Relaxed structures: Fm-3m Pd(100) on Fm-3m TiN(100)

5 cells of Pd(100) on 4 of TiN(100), with [031] along [011]; the film is strained by −2.9% and −2.9% in the plane and +4.2% along its normal. The learned potential PET-MAD placed the film on the substrate, for up to three pairs of terminations. DFT then relaxed up to 6 Å on each side of the interface, with the rest of the substrate held and the rest of the film rigid, and the same atoms of each slab alone.

The interface (N24Pd30Ti24), relaxed in r2SCAN+rVV10:
78
Lattice="5.9858 0 0 0 5.9858 0 0 0 38.4" pbc="T T F"
N 0.001 0 7.679
N 2.994 0 7.679
N 0.001 2.993 7.679
N 2.994 2.993 7.679
Ti 1.496 1.494 7.861
Ti 4.489 1.494 7.861
Ti 1.496 4.487 7.861
Ti 4.489 4.487 7.861
N 1.496 1.495 9.842
N 4.489 1.495 9.842
N 1.496 4.488 9.842
N 4.489 4.488 9.842
Ti 2.991 2.991 9.862
Ti 5.984 2.991 9.862
Ti 2.991 5.984 9.862
Ti 5.984 5.984 9.862
Ti 1.494 1.496 11.942
Ti 4.487 1.496 11.942
Ti 1.494 4.489 11.942
Ti 4.487 4.489 11.942
N -0.001 2.992 11.972
N 2.992 2.992 11.972
N -0.001 5.984 11.972
N 2.992 5.984 11.972
N 4.488 4.489 14.047
Ti 2.998 0.006 14.095
N 1.495 1.496 14.069
N 4.488 1.496 14.056
Ti 2.984 2.999 14.095
Ti 5.978 2.986 14.094
N 1.494 4.489 14.056
Ti 0.005 5.979 14.095
N 2.992 0.003 16.24
Ti 1.494 1.495 16.183
Ti 4.487 1.496 16.172
N 2.988 2.993 16.238
N 5.984 2.99 16.237
Ti 1.496 4.489 16.172
Ti 4.488 4.489 16.169
N 0.001 5.985 16.239
N 4.488 4.487 18.188
N 1.496 1.496 18.293
N 4.489 1.497 18.251
N 1.495 4.489 18.252
Ti 3.053 0.036 18.368
Ti 5.923 2.959 18.367
Ti 2.957 3.054 18.365
Ti 0.034 5.925 18.367
Pd 1.464 1.445 20.464
Pd 5.01 0.245 20.689
Pd 3.909 2.636 20.683
Pd 0.269 3.884 20.698
Pd 2.66 4.986 20.675
Pd 3.237 0.845 22.698
Pd 5.68 2.039 22.701
Pd 2.065 3.215 22.7
Pd 4.455 4.436 22.724
Pd 0.871 5.659 22.7
Pd 5.056 0.249 24.73
Pd 3.86 2.637 24.731
Pd 0.272 3.838 24.729
Pd 2.659 5.035 24.732
Pd 1.466 1.444 24.755
Pd 3.261 0.844 26.765
Pd 5.655 2.041 26.765
Pd 2.064 3.239 26.765
Pd 4.458 4.436 26.765
Pd 0.867 5.633 26.765
Pd 5.052 0.239 28.785
Pd 1.461 1.437 28.785
Pd 3.855 2.634 28.785
Pd 0.263 3.831 28.785
Pd 2.658 5.028 28.785
Pd 3.255 0.838 30.796
Pd 5.649 2.036 30.796
Pd 2.058 3.233 30.796
Pd 4.452 4.43 30.796
Pd 0.861 5.627 30.796

The strained slab of Fm-3m Pd(100) alone (Pd30), relaxed in r2SCAN+rVV10:
30
Lattice="5.9858 0 0 0 5.9858 0 0 0 24" pbc="T T F"
Pd 5.058 0.249 6.957
Pd 1.466 1.446 6.956
Pd 3.86 2.643 6.956
Pd 0.269 3.841 6.956
Pd 2.664 5.038 6.956
Pd 3.262 0.847 8.959
Pd 5.656 2.044 8.957
Pd 2.065 3.241 8.958
Pd 4.459 4.438 8.958
Pd 0.868 5.636 8.958
Pd 5.058 0.247 10.978
Pd 1.466 1.444 10.978
Pd 3.861 2.642 10.978
Pd 0.269 3.839 10.977
Pd 2.664 5.036 10.978
Pd 3.262 0.845 13.004
Pd 5.656 2.042 13.004
Pd 2.065 3.239 13.004
Pd 4.459 4.436 13.004
Pd 0.868 5.633 13.004
Pd 5.053 0.24 15.024
Pd 1.462 1.437 15.024
Pd 3.856 2.634 15.024
Pd 0.265 3.832 15.024
Pd 2.659 5.029 15.024
Pd 3.256 0.839 17.035
Pd 5.65 2.036 17.035
Pd 2.059 3.233 17.035
Pd 4.453 4.43 17.035
Pd 0.862 5.628 17.035
